Relaxed structures from a DFT study of a Si dangling bond (backed by two Si and one Ge, a centre of the Pb family) near the interface of SiO2 on Si0.75Ge0.25(001) strained to Si

They can include metastable forms and reference structures, such as a clean host or a free molecule. Learned potentials proposed many of the starting structures, and made any amorphous part.

A reaction's end (Ge20H8O69Si113), relaxed in HSE06:
210
Lattice="10.8886 0 0 0 10.8886 0 0.5327 0.1803 30.2467" pbc="T T T"
O 2.828 8.19 0.176
O 8.331 2.711 0.273
Si 4.415 4.123 0.643
Si 1.671 7.095 0.612
Si 3.946 9.313 0.648
Si 1.292 1.27 0.718
Si 7.255 1.565 0.773
Si 7.47 7.378 0.784
Si 9.159 9.106 0.761
Si 9.448 3.777 0.855
Si 2.83 5.418 1.861
Si 2.828 0.028 1.983
Si 8.33 5.522 1.986
Si 0.107 8.198 1.976
Si 5.593 8.2 1.955
Si 5.686 2.768 2.057
Si 8.299 10.849 2.102
Si 0.059 2.601 2.183
Si 4.218 1.402 3.326
Si 1.513 4.067 3.32
Si 4.215 6.777 3.269
Si 7.004 4.147 3.403
Si 9.709 6.805 3.384
Si 1.477 9.546 3.354
Si 6.862 9.55 3.412
Si 9.62 1.277 3.523
Si 2.884 2.759 4.711
Ge 5.541 5.445 4.748
Si 2.88 8.17 4.659
Si 8.306 8.188 4.71
Si 8.319 2.755 4.779
Ge 0.151 5.407 4.76
Ge 0.13 10.818 4.843
Ge 5.514 10.911 4.787
Ge 1.526 1.395 6.15
Ge 1.544 6.831 6.13
Ge 6.953 6.84 6.145
Si 4.162 9.5 6.139
Ge 6.937 1.409 6.174
Si 4.196 4.077 6.157
Si 9.669 4.058 6.176
Si 9.614 9.475 6.192
Si 5.554 2.757 7.545
Si 2.876 5.444 7.539
Si 8.312 5.428 7.516
Si 5.549 8.195 7.524
Si 11.009 8.152 7.526
Si 2.852 10.871 7.527
Si 8.298 10.885 7.542
Si 11.02 2.726 7.554
Si 4.19 1.381 8.863
Si 9.642 1.371 8.909
Si 1.518 4.069 8.887
Si 6.956 4.082 8.89
Si 4.209 6.832 8.903
Si 9.656 6.791 8.873
Si 1.484 9.512 8.877
Si 6.921 9.535 8.888
Si 8.3 8.162 10.207
Si 2.887 2.738 10.258
Si 8.303 2.746 10.282
Ge 5.578 5.438 10.278
Ge 11.008 5.405 10.263
Si 2.853 8.2 10.265
Ge 5.529 10.911 10.261
Ge 11.002 10.86 10.281
Si 9.603 9.472 11.628
Ge 1.538 1.372 11.667
Ge 6.894 1.418 11.696
Si 4.222 4.067 11.678
Si 9.656 4.065 11.691
Ge 1.517 6.794 11.668
Ge 6.979 6.833 11.683
Si 4.164 9.569 11.67
Si 11.04 2.721 13.029
Si 10.939 8.112 12.998
Si 5.552 8.235 12.978
Si 8.235 10.82 12.966
Si 5.533 2.786 13.15
Si 2.917 5.428 13.054
Si 8.335 5.432 13.08
Si 2.861 10.905 13.122
Si 9.613 1.29 14.228
Si 1.423 9.438 14.307
Si 1.555 4.056 14.388
Si 4.267 6.885 14.355
Si 6.886 9.523 14.396
Si 4.181 1.421 14.547
Si 6.973 4.14 14.484
Si 9.643 6.805 14.478
Si 10.891 10.755 15.572
Si 8.374 2.653 15.666
Si 2.81 8.159 15.684
Ge 11.092 5.418 15.785
Ge 5.766 5.745 15.829
Si 8.254 8.21 15.782
Si 3.011 2.971 15.932
Ge 5.595 10.914 15.865
O 1.045 0.878 16.325
Si 10.066 3.63 16.943
Si 7.3 1.17 17.118
Si 4.196 4.604 17.063
Si 1.808 6.579 17.104
Si 3.98 9.617 17.058
Si 9.399 9.753 17.057
Si 0.79 2.021 17.441
O 2.299 2.631 17.426
Ge 6.929 7.184 17.497
O 3.019 5.61 17.628
O 8.365 10.911 17.614
H 3.054 10.589 17.69
O 5.011 3.986 18.327
H 9.612 4.015 18.291
O 6.797 2.028 18.41
O 1.089 7.217 18.418
O 9.98 8.959 18.368
Si 5.337 8.583 18.616
O 11.177 1.271 18.782
Si 6.306 3.409 19.089
O 7.53 4.479 19.149
Si 10.616 7.685 19.143
O 9.581 6.428 19.184
Si 8.004 6.027 19.38
O 5.915 9.88 19.459
O 4.789 7.544 19.77
H 2.628 9.124 19.823
H 2.692 9.831 20.043
Si 10.883 1.299 20.366
O 5.816 3.098 20.58
O 11.018 8.187 20.625
O 9.296 1.241 20.731
O 0.638 2.661 20.91
O 4.607 0.794 21.025
O 7.757 6.32 20.971
Si 5.623 10.431 20.958
O 0.648 10.839 20.989
O 3.233 2.986 21.24
Si 4.591 7.684 21.377
Si 4.689 2.353 21.455
O 1.592 5.002 21.643
Si 10.891 9.478 21.588
O 7.011 10.954 21.565
O 3.068 7.278 21.727
Si 8.568 0.291 21.834
Si 1.766 3.383 21.8
O 4.963 9.208 21.796
O 9.308 9.742 21.818
O 5.547 6.691 22.207
Si 7.037 6.114 22.412
Si 2.338 6.104 22.56
O 6.985 4.557 22.871
O 5.197 2.546 22.98
O 0.735 9.192 22.987
O 8.732 0.959 23.286
O 1.506 2.857 23.3
O 3.466 5.27 23.362
O 7.745 6.957 23.6
O 1.347 6.744 23.652
Si 6.193 3.505 23.823
H 1.956 3.262 24.045
Si 0.662 8.107 24.173
O 10.032 7.771 24.524
Si 8.083 1.214 24.733
O 7.19 2.559 24.666
O 5.328 4.356 24.893
Si 3.916 5.125 24.894
Si 8.595 7.231 24.948
O 7.185 10.811 25.164
O 1.385 8.689 25.474
O 2.739 4.219 25.554
O 4.055 6.574 25.574
O 9.312 1.463 25.75
O 8.742 5.833 25.765
O 7.945 8.375 25.901
O 5.434 8.835 25.968
H 2.852 10.638 26.13
Si 6.877 9.565 26.162
O 0.757 2.697 26.402
Si 4.537 7.668 26.664
Si 2.149 9.466 26.663
Si 10.151 2.247 26.876
Si 2.03 3.579 26.855
O 9.36 3.624 27.226
Si 8.975 5.202 27.236
O 3.234 8.407 27.279
O 3.12 2.64 27.583
O 5.301 4.161 27.665
O 6.915 10.196 27.66
O 1.619 4.79 27.828
O 5.389 6.842 27.777
O 1.079 9.964 27.772
O 10.182 6.037 27.95
O 5.362 1.459 27.999
O 10.34 1.19 28.095
O 7.602 5.382 28.06
Si 4.569 2.838 28.264
Si 6.022 5.459 28.339
Si 6.153 0.246 28.737
Si 0.581 5.539 28.806
Si 11.021 10.777 28.798
O 9.925 9.758 29.43
O 1.392 6.733 29.53
H 7.724 7.318 29.597
O 5.114 10.207 29.562
O 7.224 0.949 29.712
O 4.41 3.148 29.846
O 10.918 4.471 29.873
O 5.774 5.375 29.944
H 2.38 2.4 30.003
O 0.97 0.362 30.09

A reaction's end (Ge20H8O69Si113), relaxed in HSE06:
210
Lattice="10.8886 0 0 0 10.8886 0 0.5327 0.1803 30.2467" pbc="T T T"
O 2.826 8.195 0.174
O 8.329 2.717 0.271
Si 4.421 4.128 0.641
Si 1.67 7.099 0.608
Si 3.945 9.318 0.646
Si 1.294 1.277 0.718
Si 7.255 1.571 0.774
Si 7.469 7.383 0.778
Si 9.159 9.113 0.756
Si 9.448 3.782 0.851
Si 2.83 5.421 1.855
Si 2.827 0.033 1.982
Si 8.329 5.527 1.982
Si 0.105 8.202 1.972
Si 5.592 8.204 1.951
Si 5.687 2.773 2.059
Si 8.297 10.853 2.1
Si 0.056 2.605 2.181
Si 4.216 1.406 3.325
Si 1.512 4.071 3.315
Si 4.213 6.78 3.265
Si 7.004 4.152 3.401
Si 9.707 6.81 3.38
Si 1.475 9.55 3.35
Si 6.86 9.553 3.41
Si 9.618 1.281 3.521
Si 2.88 2.763 4.709
Ge 5.538 5.448 4.745
Si 2.877 8.172 4.654
Si 8.302 8.19 4.708
Si 8.316 2.758 4.777
Ge 0.148 5.41 4.756
Ge 0.126 10.82 4.841
Ge 5.511 10.913 4.785
Ge 1.521 1.399 6.146
Ge 1.541 6.834 6.126
Ge 6.948 6.843 6.142
Si 4.156 9.501 6.135
Ge 6.933 1.412 6.171
Si 4.192 4.08 6.154
Si 9.665 4.06 6.173
Si 9.61 9.478 6.189
Si 5.549 2.759 7.542
Si 2.871 5.447 7.536
Si 8.306 5.429 7.512
Si 5.543 8.197 7.521
Si 11.005 8.153 7.522
Si 2.845 10.872 7.522
Si 8.292 10.887 7.539
Si 11.012 2.727 7.551
Si 4.185 1.379 8.856
Si 9.634 1.373 8.908
Si 1.512 4.07 8.882
Si 6.95 4.084 8.888
Si 4.202 6.834 8.901
Si 9.651 6.791 8.867
Si 1.476 9.515 8.875
Si 6.915 9.537 8.884
Si 2.878 2.734 10.248
Si 8.293 8.161 10.199
Si 8.293 2.747 10.282
Ge 5.57 5.439 10.277
Ge 11.001 5.406 10.259
Si 2.846 8.205 10.262
Ge 5.522 10.912 10.258
Ge 10.989 10.859 10.282
Si 9.585 9.471 11.627
Ge 1.531 1.369 11.661
Ge 6.882 1.419 11.697
Si 4.21 4.06 11.668
Si 9.649 4.066 11.688
Ge 1.506 6.8 11.661
Ge 6.973 6.836 11.679
Si 4.158 9.57 11.67
Si 11.034 2.718 13.022
Si 2.907 5.427 13.035
Si 10.924 8.112 12.994
Si 5.549 8.238 12.977
Si 8.214 10.814 12.97
Si 5.514 2.783 13.148
Si 8.327 5.433 13.076
Si 2.852 10.905 13.122
Si 9.608 1.28 14.216
Si 4.268 6.868 14.335
Si 1.415 9.434 14.302
Si 1.544 4.064 14.373
Si 6.861 9.529 14.416
Si 6.959 4.138 14.472
Si 9.629 6.807 14.478
Si 4.161 1.423 14.556
Si 8.352 2.639 15.638
Si 10.889 10.754 15.571
Si 2.801 8.125 15.651
Ge 11.074 5.408 15.78
Ge 5.768 5.747 15.826
Si 8.246 8.216 15.788
Si 2.996 2.994 15.923
Ge 5.551 10.912 15.899
O 1.038 0.895 16.309
Si 10.023 3.627 16.925
Si 7.291 1.17 17.115
Si 4.203 4.61 17.067
Si 1.801 6.565 17.088
Si 3.929 9.568 17.06
Si 9.398 9.756 17.063
Si 0.753 2.034 17.423
O 2.241 2.689 17.404
Ge 6.922 7.191 17.506
O 3.019 5.612 17.624
O 8.357 10.911 17.611
H 2.924 10.439 17.717
O 5.029 4.019 18.339
H 9.561 4.018 18.267
O 6.839 2.06 18.402
O 1.086 7.224 18.39
O 9.977 8.968 18.38
H 3.852 1.638 18.552
Si 5.304 8.573 18.621
H 4.413 1.167 18.674
O 11.177 1.269 18.769
Si 6.315 3.419 19.101
Si 10.626 7.686 19.137
O 7.531 4.495 19.191
O 9.586 6.432 19.179
Si 8.009 6.044 19.392
O 5.853 9.881 19.47
O 4.747 7.534 19.769
Si 10.916 1.26 20.357
O 5.827 3.063 20.582
O 11.052 8.164 20.619
O 9.333 1.191 20.736
O 0.667 2.616 20.919
O 0.708 10.795 20.944
O 7.772 6.361 20.98
Si 5.631 10.392 20.997
O 4.644 0.763 21.151
O 3.256 2.963 21.256
Si 4.572 7.649 21.379
Si 4.713 2.341 21.493
Si 10.951 9.454 21.586
O 7.059 10.857 21.555
O 1.594 4.965 21.657
O 3.048 7.256 21.734
Si 8.602 0.25 21.844
Si 1.784 3.347 21.814
O 4.958 9.164 21.814
O 9.378 9.723 21.862
O 5.534 6.644 22.186
Si 7.042 6.125 22.411
Si 2.33 6.076 22.571
O 7.029 4.568 22.872
O 5.22 2.581 23.009
O 0.809 9.167 22.978
O 8.721 0.958 23.281
O 1.529 2.821 23.314
O 3.469 5.257 23.371
O 7.715 6.986 23.607
O 1.334 6.707 23.665
Si 6.228 3.534 23.838
H 1.985 3.227 24.055
Si 0.671 8.089 24.169
O 10.024 7.791 24.479
Si 8.092 1.223 24.734
O 7.218 2.582 24.681
O 5.367 4.403 24.899
Si 3.934 5.134 24.9
Si 8.596 7.252 24.937
O 7.184 10.829 25.172
O 1.372 8.655 25.488
O 2.775 4.212 25.567
O 4.049 6.59 25.569
O 9.332 1.46 25.741
O 8.755 5.854 25.753
O 7.962 8.396 25.901
O 5.445 8.84 25.967
H 2.831 10.629 26.093
Si 6.884 9.577 26.164
O 0.768 2.705 26.396
Si 4.541 7.678 26.661
Si 2.143 9.462 26.655
Si 10.162 2.255 26.866
Si 2.041 3.582 26.859
O 9.366 3.633 27.204
Si 8.979 5.211 27.221
O 3.243 8.423 27.279
O 3.116 2.638 27.6
O 5.296 4.163 27.663
O 6.92 10.2 27.665
O 1.621 4.797 27.823
O 5.388 6.844 27.773
O 1.079 9.972 27.765
O 10.183 6.042 27.945
O 5.365 1.461 27.995
O 7.602 5.384 28.041
O 10.347 1.204 28.092
Si 4.57 2.838 28.267
Si 6.024 5.46 28.332
Si 6.154 0.25 28.738
Si 0.581 5.544 28.801
Si 11.025 10.787 28.793
O 9.928 9.77 29.427
O 1.39 6.738 29.527
H 7.724 7.321 29.591
O 5.112 10.213 29.561
O 7.221 0.955 29.714
O 4.421 3.146 29.849
O 10.917 4.475 29.867
O 5.781 5.376 29.938
H 2.385 2.415 30.012
O 0.979 0.37 30.081
